Relaxed surfaces of Mn4Ge2Na (P4/nmm)

Miller indices refer to the conventional cell with roughly a = 4.0 Å, c = 14.5 Å. A slab's termination, or an adsorbate's site, needn't be the most stable one. Unless it was free, the lattice is the bulk crystal's, which may come from another functional.

A (001) slab (4 Ge, 8 Mn and 2 Na atoms, net moment 0.3 μB), relaxed in r2SCAN:
14
Lattice="4.0212 0 0 0 4.043 0 0 0 27.1725" pbc="T T F"
Na 2.011 0 7.456
Ge 0 2.021 8.502
Mn 0 0 10.02
Mn 2.011 2.021 10.053
Ge 2.011 0 11.796
Mn 0 2.021 11.842
Mn 0 0 13.529
Mn 2.011 2.021 13.643
Mn 2.011 0 15.33
Ge 0 2.021 15.377
Mn 0 0 17.12
Mn 2.011 2.021 17.152
Ge 2.011 0 18.67
Na 0 2.021 19.717

A (101) slab (12 Ge, 24 Mn and 6 Na atoms, net moment 0.7 μB), relaxed in r2SCAN:
42
Lattice="4.043 0 0 0 14.9849 0 0 0 26.4086" pbc="T T F"
Mn 2.021 10.418 7.547
Na 2.021 4.826 7.973
Ge 0 11.956 8.071
Mn 2.021 13.504 8.392
Ge 2.021 8.089 8.629
Mn 0 9.491 9.232
Mn 0 14.877 9.156
Mn 2.021 1.658 9.325
Ge 0 3.064 9.388
Mn 2.021 11.202 10.044
Na 0 6.389 10.35
Mn 0 12.756 10.585
Ge 2.021 14.531 10.987
Mn 2.021 8.758 11.14
Mn 0 1.358 11.326
Ge 0 10.443 11.751
Na 2.021 3.797 11.852
Mn 2.021 12.323 12.399
Ge 2.021 6.734 12.71
Mn 0 14.081 12.845
Mn 0 8.183 13.106
Mn 2.021 0.867 13.303
Mn 2.021 9.954 13.563
Ge 0 2.316 13.699
Mn 0 11.712 14.01
Na 0 5.253 14.556
Ge 2.021 13.592 14.658
Mn 2.021 7.692 15.083
Mn 0 0.292 15.268
Ge 0 9.504 15.422
Mn 2.021 11.279 15.823
Na 2.021 2.661 16.058
Mn 0 12.833 16.364
Ge 2.021 5.986 17.02
Mn 0 7.392 17.084
Mn 2.021 14.544 17.177
Mn 2.021 9.158 17.252
Ge 0 0.962 17.78
Mn 0 10.531 18.017
Ge 2.021 12.078 18.338
Na 0 4.224 18.436
Mn 0 13.617 18.862

A (100) slab (12 Ge, 24 Mn and 6 Na atoms, net moment 1 μB), relaxed in r2SCAN:
42
Lattice="4.043 0 0 0 14.4353 0 0 0 24.8729" pbc="T T F"
Na 2.021 6.392 7.194
Ge 2.021 9.596 7.313
Mn 0 2.917 7.36
Mn 0 14.183 7.388
Ge 2.021 1.323 7.484
Mn 0 10.957 7.468
Mn 2.021 12.687 7.792
Ge 0 4.972 8.949
Mn 2.021 3.444 9.179
Na 0 8.317 9.34
Mn 0 1.552 9.578
Mn 2.021 10.821 9.57
Ge 0 12.591 9.666
Mn 2.021 14.367 9.745
Mn 0 3.698 11.218
Na 2.021 6.18 11.203
Ge 2.021 1.909 11.402
Ge 2.021 9.231 11.571
Mn 0 10.715 11.566
Mn 2.021 12.539 11.619
Mn 0 14.339 11.594
Mn 2.021 0.097 13.279
Mn 0 1.896 13.254
Mn 2.021 3.72 13.307
Ge 0 5.204 13.302
Ge 0 12.527 13.471
Na 0 8.255 13.67
Mn 2.021 10.737 13.655
Mn 0 0.068 15.128
Ge 2.021 1.844 15.207
Mn 0 3.614 15.302
Mn 2.021 12.883 15.295
Na 2.021 6.119 15.533
Mn 0 10.992 15.694
Ge 2.021 9.464 15.924
Mn 0 1.748 17.081
Mn 2.021 3.478 17.405
Ge 0 13.112 17.389
Mn 2.021 0.253 17.485
Mn 2.021 11.518 17.513
Ge 0 4.839 17.559
Na 0 8.044 17.679

A (113) slab (20 Ge, 40 Mn and 10 Na atoms, net moment 0.1 μB), relaxed in r2SCAN with the first 29 atoms held:
70
Lattice="5.7022 0 0 2.8048 16.779 0 0 0 28.6992" pbc="T T F"
Mn 5.718 11.018 11.816
Mn 4.3 8.737 12.121
Ge 7.151 8.687 12.092
Na 4.315 3.472 12.316
Mn 5.733 6.44 12.417
Mn 2.882 6.46 12.429
Ge 1.464 4.41 12.871
Ge 4.284 16.068 13.151
Mn 2.867 14.018 13.594
Mn 5.718 14.037 13.605
Na 4.331 0.227 13.707
Mn 7.151 11.741 13.901
Ge 4.3 11.791 13.931
Mn 5.733 9.46 14.206
Mn 2.882 9.565 14.269
Ge 4.315 7.234 14.545
Mn 1.464 7.284 14.574
Na 1.48 2.019 14.769
Mn 2.897 4.987 14.87
Mn 5.749 5.006 14.882
Ge 4.331 2.956 15.324
Ge 7.151 14.615 15.604
Mn 5.733 12.565 16.046
Mn 2.882 12.584 16.058
Na 4.3 15.552 16.16
Mn 4.315 10.287 16.354
Ge 7.166 10.337 16.384
Mn 2.897 8.006 16.659
Mn 5.749 8.112 16.722
Na 4.264 7.364 7.229
Mn 5.618 10.509 7.47
Mn 2.854 10.434 7.578
Ge 7.083 8.371 7.8
Mn 5.759 12.615 9.325
Mn 2.902 12.708 9.419
Mn 7.105 10.384 9.73
Na 1.434 5.256 9.758
Ge 4.298 10.336 9.768
Mn 2.853 8.145 9.896
Mn 5.728 8.153 9.954
Ge 4.284 6.121 10.336
Ge 4.35 0.62 10.683
Mn 2.86 15.447 11.037
Na 1.494 1.583 11.083
Mn 5.688 15.384 11.071
Mn 4.281 13.178 11.519
Ge 7.156 13.236 11.534
Mn 2.848 10.924 11.831
Ge 1.47 5.814 16.902
Mn 4.366 5.856 16.949
Mn 5.722 3.603 17.339
Mn 2.926 3.679 17.345
Na 4.292 0.77 17.539
Ge 1.42 1.779 18.047
Ge 4.302 12.922 18.133
Mn 2.878 10.865 18.568
Mn 5.747 10.928 18.61
Na 7.164 13.777 18.718
Mn 1.491 8.668 18.78
Ge 4.306 8.69 18.785
Mn 5.796 6.398 19.003
Mn 2.903 6.475 19.052
Ge 4.332 4.283 19.405
Mn 1.508 4.131 19.605
Ge 7.17 10.72 20.715
Mn 5.7 8.614 21.042
Mn 2.938 8.669 21.085
Mn 4.386 6.228 21.228
Ge 1.516 6.452 21.221
Na 4.316 11.731 21.26

A (112) slab (16 Ge, 32 Mn and 8 Na atoms, net moment 0.7 μB), relaxed in r2SCAN with the first 20 atoms held:
56
Lattice="5.7022 0 0 -0.0309 15.5207 0 0 0 26.0754" pbc="T T F"
Mn 2.867 12.321 11.351
Mn 0.015 12.435 11.396
Ge 4.315 2.112 11.916
Ge 1.449 10.177 12.037
Mn 4.3 10.231 12.058
Na 1.464 3.126 12.317
Mn 0.046 0.179 12.685
Mn 2.897 0.158 12.677
Mn 0.031 8.01 12.713
Mn 2.882 8.031 12.722
Na 4.315 5.063 13.082
Mn 1.449 13.478 13.341
Ge 4.3 13.532 13.362
Ge 1.464 6.076 13.482
Mn 0.031 11.274 14.003
Mn 2.882 11.388 14.048
Ge 1.48 1.065 14.568
Ge 4.315 9.13 14.688
Mn 1.464 9.184 14.71
Na 4.331 2.078 14.968
Mn 5.615 11.175 7.189
Na 4.257 8.003 7.434
Mn 2.843 11.109 7.357
Ge 1.371 9.111 7.857
Mn 0.063 13.548 8.693
Mn 2.906 13.643 8.767
Ge 1.491 3.056 9.248
Na 4.335 4.071 9.454
Ge 4.337 11.32 9.494
Mn 1.37 11.38 9.458
Mn 2.889 1.185 9.929
Mn 0.025 1.131 9.97
Mn 0.038 9.165 10.038
Mn 2.859 9.183 9.982
Na 1.454 6.142 10.174
Ge 4.289 7.215 10.721
Mn 4.287 14.53 10.74
Ge 1.462 14.585 10.745
Mn 2.843 7.024 15.389
Mn 0.062 7.051 15.383
Mn 0.019 14.604 15.388
Mn 2.873 14.649 15.407
Mn 4.333 12.415 15.931
Na 1.416 4.208 16.038
Ge 1.429 12.437 15.95
Ge 4.228 5.315 16.349
Mn 2.92 10.193 16.582
Mn 0.03 10.288 16.624
Ge 1.456 8.138 17.281
Mn 4.349 8.015 17.481
Ge 4.303 14.701 17.532
Na 1.486 0.298 17.948
Mn 0.062 12.733 18.237
Mn 2.835 12.678 18.197
Mn 1.517 10.353 18.804
Ge 4.342 10.567 18.769

A (111) slab (16 Ge, 32 Mn and 8 Na atoms, net moment 0.3 μB), relaxed in r2SCAN with the first 22 atoms held:
56
Lattice="5.7022 0 0 2.8357 14.7142 0 0 0 25.651" pbc="T T F"
Mn 2.867 13.549 10.887
Mn 5.718 13.669 10.911
Na 1.449 7.274 11.101
Ge 4.3 8.343 11.312
Mn 2.882 2.398 11.591
Mn 5.733 2.376 11.586
Ge 7.151 11.564 11.948
Mn 4.3 11.621 11.959
Mn 4.315 0.331 12.636
Ge 1.464 0.388 12.647
Mn 2.882 9.576 13.008
Mn 5.733 9.554 13.004
Ge 4.315 3.609 13.283
Na 1.464 4.678 13.494
Mn 5.733 12.997 13.684
Mn 2.882 13.117 13.708
Na 4.315 6.721 13.898
Ge 7.166 7.791 14.109
Mn 2.897 1.824 14.384
Mn 5.749 1.846 14.388
Ge 4.315 11.011 14.745
Mn 7.166 11.068 14.756
Mn 5.606 11.38 7.112
Mn 2.831 11.433 7.289
Na 1.467 5.431 7.354
Ge 4.322 4.572 7.588
Na 4.293 7.961 8.021
Ge 7.101 9.507 8.124
Mn 5.763 14.143 8.067
Mn 2.907 14.268 8.126
Mn 5.685 2.785 8.549
Mn 2.888 2.743 8.603
Mn 7.079 12.175 9.241
Ge 4.337 12.165 9.28
Mn 1.452 0.898 9.865
Ge 4.329 0.916 9.87
Mn 2.893 10.123 10.145
Mn 5.731 10.112 10.193
Ge 1.44 4.024 10.27
Na 4.293 5.201 10.588
Mn 4.326 14.512 15.414
Ge 7.145 14.514 15.378
Mn 2.837 9.067 15.819
Mn 5.779 9.094 15.814
Ge 1.453 2.634 16.354
Mn 2.934 12.439 16.39
Mn 5.748 12.536 16.39
Na 4.296 3.988 16.532
Ge 4.231 7.576 17.089
Na 1.403 6.6 17.279
Mn 5.67 0.825 17.432
Mn 2.955 0.877 17.427
Ge 7.16 10.613 17.478
Mn 4.366 10.454 17.636
Ge 4.353 13.561 18.255
Mn 7.22 13.303 18.394

A (112) slab (16 Ge, 32 Mn and 8 Na atoms, net moment 1.1 μB), relaxed in r2SCAN with the first 18 atoms held:
56
Lattice="5.7022 0 0 -0.0309 15.5207 0 0 0 25.3987" pbc="T T F"
Ge 4.3 7.124 10.831
Mn 2.867 12.321 11.351
Mn 0.015 12.435 11.396
Ge 4.315 2.112 11.916
Ge 1.449 10.177 12.037
Mn 4.3 10.231 12.058
Na 1.464 3.126 12.317
Mn 0.046 0.179 12.685
Mn 2.897 0.158 12.677
Mn 0.031 8.01 12.713
Mn 2.882 8.031 12.722
Na 4.315 5.063 13.082
Mn 1.449 13.478 13.341
Ge 4.3 13.532 13.362
Ge 1.464 6.076 13.482
Mn 0.031 11.274 14.003
Mn 2.882 11.388 14.048
Ge 1.48 1.065 14.568
Mn 5.637 10.871 7.199
Mn 2.857 10.884 7.379
Na 4.271 7.774 7.543
Ge 1.405 8.888 7.958
Mn 1.394 0.24 8.063
Ge 4.319 0.004 8.174
Mn 0.022 13.346 8.512
Mn 2.813 13.459 8.73
Ge 1.547 2.874 9.09
Na 4.373 3.93 9.361
Mn 1.377 11.281 9.472
Ge 4.333 11.256 9.489
Mn 2.958 1.166 10.05
Mn 2.883 9.101 10.039
Mn 0.03 1.137 10.082
Mn 0.019 9.086 10.082
Na 1.472 6.104 10.192
Mn 4.295 14.484 10.68
Ge 1.453 14.569 10.746
Ge 4.296 9.141 14.652
Mn 1.454 9.225 14.718
Na 4.307 2.084 15.207
Mn 2.822 7.023 15.349
Mn 0.047 7.051 15.317
Mn 0.028 14.623 15.317
Mn 2.865 14.609 15.359
Mn 4.372 12.429 15.926
Ge 1.416 12.454 15.909
Na 1.406 4.258 16.037
Ge 4.232 5.314 16.309
Mn 2.936 10.25 16.669
Mn 0.025 10.363 16.886
Ge 1.46 8.185 17.225
Mn 4.386 7.949 17.335
Ge 4.343 14.821 17.441
Na 1.508 0.415 17.855
Mn 2.891 12.825 18.02
Mn 0.111 12.838 18.199

A (110) slab (16 Ge, 32 Mn and 8 Na atoms, net moment 1.4 μB), relaxed in r2SCAN with the first 28 atoms held:
56
Lattice="5.7022 0 0 0 14.4353 0 0 0 24.7988" pbc="T T F"
Mn 0.015 0.061 10.261
Mn 2.867 3.548 10.261
Mn 0.015 3.571 10.261
Mn 0.015 10.887 10.261
Mn 2.867 10.865 10.261
Mn 2.867 14.374 10.261
Mn 1.449 1.745 11.687
Ge 4.3 1.804 11.687
Ge 1.449 5.086 11.687
Na 4.3 6.176 11.687
Na 1.449 8.259 11.687
Ge 4.3 9.349 11.687
Ge 1.449 12.632 11.687
Mn 4.3 12.69 11.687
Mn 2.882 0.061 13.112
Mn 0.031 3.548 13.112
Mn 2.882 3.571 13.112
Mn 0.031 10.865 13.112
Mn 2.882 10.887 13.112
Mn 0.031 14.374 13.112
Mn 4.315 1.745 14.538
Ge 1.464 1.804 14.538
Ge 4.315 5.086 14.538
Na 1.464 6.176 14.538
Na 4.315 8.259 14.538
Ge 1.464 9.349 14.538
Ge 4.315 12.632 14.538
Mn 1.464 12.69 14.538
Mn 2.792 2.895 6.967
Mn 5.643 11.54 6.967
Mn 0.006 2.872 7.121
Mn 2.858 11.563 7.121
Mn 3.007 0.079 7.39
Mn 0.156 14.356 7.39
Ge 4.249 4.557 8.364
Na 1.415 5.818 8.434
Na 4.266 8.617 8.434
Ge 1.398 9.878 8.364
Mn 4.28 1.745 8.922
Mn 1.429 12.69 8.922
Ge 1.489 1.76 8.954
Ge 4.34 12.676 8.954
Mn 2.918 3.518 15.935
Mn 0.067 10.917 15.935
Mn 0.077 0.063 15.975
Mn 5.677 3.528 15.953
Mn 2.826 10.907 15.953
Mn 2.928 14.372 15.975
Ge 4.317 1.721 17.276
Ge 1.466 12.714 17.276
Mn 1.547 1.902 17.455
Ge 1.363 4.77 17.472
Ge 4.214 9.665 17.472
Mn 4.398 12.533 17.455
Na 4.233 5.9 17.716
Na 1.382 8.536 17.716

A (113) slab (20 Ge, 40 Mn and 10 Na atoms, net moment 0.6 μB), relaxed in r2SCAN with the first 28 atoms held:
70
Lattice="5.7022 0 0 2.8048 16.779 0 0 0 26.8084" pbc="T T F"
Ge 4.269 8.77 10.98
Ge 4.284 3.649 11.26
Mn 2.867 1.599 11.703
Mn 5.718 1.619 11.714
Na 1.433 4.587 11.816
Mn 4.254 16.101 12.01
Ge 7.105 16.151 12.04
Mn 2.836 13.82 12.316
Mn 5.687 13.925 12.378
Mn 4.269 11.644 12.684
Ge 7.12 11.594 12.654
Na 4.284 6.379 12.878
Mn 5.702 9.347 12.98
Mn 2.851 9.366 12.991
Ge 1.433 7.316 13.433
Ge 1.449 2.196 13.713
Mn 0.031 0.146 14.156
Mn 2.882 0.165 14.167
Na 4.3 3.134 14.269
Mn 7.12 14.647 14.463
Ge 4.269 14.697 14.493
Mn 5.702 12.366 14.769
Mn 2.851 12.472 14.831
Ge 4.284 10.141 15.107
Mn 7.136 10.191 15.136
Na 1.449 4.925 15.331
Mn 2.867 7.894 15.432
Mn 5.718 7.913 15.444
Mn 5.678 0.345 7.499
Ge 7.027 14.926 7.536
Mn 2.863 0.457 7.552
Mn 4.244 14.981 7.653
Na 4.268 9.708 7.853
Mn 5.668 12.69 7.983
Mn 2.843 12.794 8.013
Ge 7.136 10.699 8.42
Ge 1.403 4.959 8.772
Mn 2.843 3.002 9.16
Mn 5.684 2.959 9.19
Na 4.262 5.916 9.179
Ge 1.426 0.787 9.702
Mn 4.262 0.753 9.677
Mn 2.801 15.324 9.896
Mn 5.689 15.253 9.853
Na 1.415 7.865 10.172
Ge 4.272 13.071 10.24
Mn 7.103 13.056 10.301
Mn 2.857 10.796 10.493
Mn 5.681 10.844 10.508
Ge 4.308 5.856 15.932
Ge 4.293 0.678 16.237
Mn 2.833 15.437 16.687
Mn 5.676 15.386 16.658
Mn 4.277 13.158 16.875
Ge 7.102 13.185 16.87
Na 1.452 1.616 16.977
Mn 2.848 10.877 17.167
Mn 5.707 10.997 17.191
Ge 7.111 8.704 17.6
Mn 4.332 8.79 17.743
Mn 5.807 6.439 17.887
Mn 2.896 6.489 17.937
Na 4.304 3.542 18.011
Ge 1.455 4.481 18.371
Ge 4.252 15.263 18.789
Mn 2.777 13.173 19.145
Mn 5.735 13.245 19.167
Mn 7.147 10.808 19.393
Ge 4.311 11.055 19.357
Na 7.108 16.296 19.369
